Relaxed surfaces of Ca3Ni2In3 (C2/m)

Miller indices refer to the conventional cell with roughly a = 17.5 Å, b = 4.3 Å, c = 5.3 Å, beta = 99.7°. A slab's termination, or an adsorbate's site, needn't be the most stable one. Unless it was free, the lattice is the bulk crystal's, which may come from another functional.

A (001) slab (6 Ca, 6 In and 4 Ni atoms), relaxed in RPBE with the first 5 atoms held:
16
Lattice="4.2668 0 0 2.1334 8.9586 0 0 0 25.2428" pbc="T T F"
In 4.267 7.431 10.576
Ni 2.133 5.912 10.652
Ca 4.267 4.255 12.409
In 2.133 1.404 12.833
Ca 2.133 7.512 13.258
In 2.134 0.398 7.772
Ca 2.133 6.601 7.994
In 2.135 3.433 9.416
Ni 4.268 4.968 9.647
Ca 4.267 1.041 10.254
Ni 4.265 5.905 14.966
In 2.132 4.375 15.17
Ca 4.266 1.909 15.515
In 4.267 8.446 15.859
Ni 2.134 6.91 16.013
Ca 4.267 5.629 17.579

A (001) slab (6 Ca, 6 In and 4 Ni atoms), relaxed in RPBE with the first 8 atoms held:
16
Lattice="4.2668 0 0 2.1334 8.9586 0 0 0 25.2428" pbc="T T F"
In 2.134 0.398 6.522
Ca 2.133 6.601 6.744
In 2.135 3.433 8.166
Ni 4.268 4.968 8.397
Ca 4.267 1.041 9.004
In 4.267 7.431 9.326
Ni 2.133 5.912 9.402
Ca 4.267 4.255 11.159
In 2.134 1.416 11.71
Ca 2.133 7.537 11.993
Ni 4.265 5.923 13.708
In 2.133 4.39 13.921
Ca 4.267 1.935 14.354
In 4.267 8.463 14.593
Ni 2.134 6.931 14.748
Ca 4.267 5.663 16.323

A (001) slab (6 Ca, 6 In and 4 Ni atoms), relaxed in RPBE with the first 8 atoms held:
16
Lattice="4.2668 0 0 2.1334 8.9586 0 0 0 25.2428" pbc="T T F"
Ca 4.267 5.629 6.414
Ni 2.134 6.91 7.98
In 4.267 8.446 8.134
Ca 4.266 1.909 8.478
In 2.132 4.375 8.823
Ni 4.265 5.905 9.027
Ca 2.133 7.512 10.735
In 2.133 1.404 11.159
Ca 4.266 4.271 11.643
Ni 2.133 5.83 13.388
In 4.267 7.459 13.404
Ca 4.267 1.065 13.746
Ni 4.267 4.981 14.401
In 2.135 3.429 14.684
Ca 2.133 6.656 16.006
In 2.134 0.435 16.235

A (001) slab with H added as an adsorbate (12 Ca, 1 H, 12 In and 8 Ni atoms), relaxed in RPBE with the first 16 atoms held:
33
Lattice="8.5336 0 0 2.1334 8.9586 0 0 0 25.2428" pbc="T T F"
In 2.134 0.398 6.522
In 6.401 0.398 6.522
Ca 2.133 6.601 6.744
Ca 6.399 6.601 6.744
In 2.135 3.433 8.166
In 6.402 3.433 8.166
Ni 4.268 4.968 8.397
Ni 8.535 4.968 8.397
Ca 4.267 1.041 9.004
Ca 8.534 1.041 9.004
In 4.267 7.431 9.326
In 8.534 7.431 9.326
Ni 2.133 5.912 9.402
Ni 6.4 5.912 9.402
Ca 4.267 4.255 11.159
Ca 8.534 4.255 11.159
In 2.117 1.407 11.704
In 6.42 1.401 11.716
Ca 2.136 7.443 12.044
Ca 6.399 7.5 11.978
Ni 4.274 5.918 13.699
Ni 8.538 5.918 13.697
In 2.138 4.419 13.94
In 6.405 4.408 13.911
Ca 4.255 1.939 14.359
Ca 8.551 1.958 14.373
In 4.249 8.444 14.542
In 8.554 8.447 14.528
Ni 6.402 6.954 14.715
Ni 2.134 6.941 15.026
Ca 4.251 5.667 16.34
Ca 8.548 5.68 16.341
H 2.135 6.674 16.646

A (001) slab with H added as an adsorbate (12 Ca, 1 H, 12 In and 8 Ni atoms), relaxed in RPBE with the first 16 atoms held:
33
Lattice="8.5336 0 0 2.1334 8.9586 0 0 0 25.2428" pbc="T T F"
In 2.134 0.398 6.522
In 6.401 0.398 6.522
Ca 2.133 6.601 6.744
Ca 6.399 6.601 6.744
In 2.135 3.433 8.166
In 6.402 3.433 8.166
Ni 4.268 4.968 8.397
Ni 8.535 4.968 8.397
Ca 4.267 1.041 9.004
Ca 8.534 1.041 9.004
In 4.267 7.431 9.326
In 8.534 7.431 9.326
Ni 2.133 5.912 9.402
Ni 6.4 5.912 9.402
Ca 4.267 4.255 11.159
Ca 8.534 4.255 11.159
In 2.15 1.401 11.693
In 6.389 1.376 11.704
Ca 6.398 7.444 12.025
Ca 2.14 7.483 11.954
In 2.132 4.35 13.85
Ni 4.278 5.853 13.803
Ni 8.533 5.861 13.792
In 6.412 4.363 14.035
Ca 8.545 1.873 14.331
Ca 4.261 1.916 14.355
Ni 2.133 6.935 14.591
In 4.295 8.41 14.581
In 8.505 8.412 14.57
Ni 6.401 6.873 14.802
Ca 3.976 5.711 16.515
Ca 8.815 5.7 16.508
H 2.129 5.539 17.766

A (001) slab with H added as an adsorbate (12 Ca, 1 H, 12 In and 8 Ni atoms), relaxed in RPBE with the first 16 atoms held:
33
Lattice="8.5336 0 0 2.1334 8.9586 0 0 0 25.2428" pbc="T T F"
Ca 4.267 5.629 6.414
Ca 8.534 5.629 6.414
Ni 2.134 6.91 7.98
Ni 6.401 6.91 7.98
In 4.267 8.446 8.134
In 8.534 8.446 8.134
Ca 4.266 1.909 8.478
Ca 8.533 1.909 8.478
In 2.132 4.375 8.823
In 6.399 4.375 8.823
Ni 4.265 5.905 9.027
Ni 8.532 5.905 9.027
Ca 2.133 7.512 10.735
Ca 6.4 7.512 10.735
In 2.133 1.404 11.159
In 6.4 1.404 11.159
Ca 4.266 4.307 11.62
Ca 8.531 4.349 11.685
Ni 6.39 5.848 13.39
Ni 2.14 5.875 13.381
In 4.277 7.468 13.403
In 8.52 7.466 13.357
Ca 8.528 1.031 13.732
Ca 4.264 1.09 13.773
Ni 4.262 4.978 14.34
In 2.094 3.468 14.598
In 6.427 3.466 14.656
Ni 8.53 5.094 14.669
Ca 2.045 6.67 16.015
Ca 6.493 6.692 16.017
In 2.101 0.453 16.207
In 6.424 0.559 16.199
H 8.534 5.452 16.244
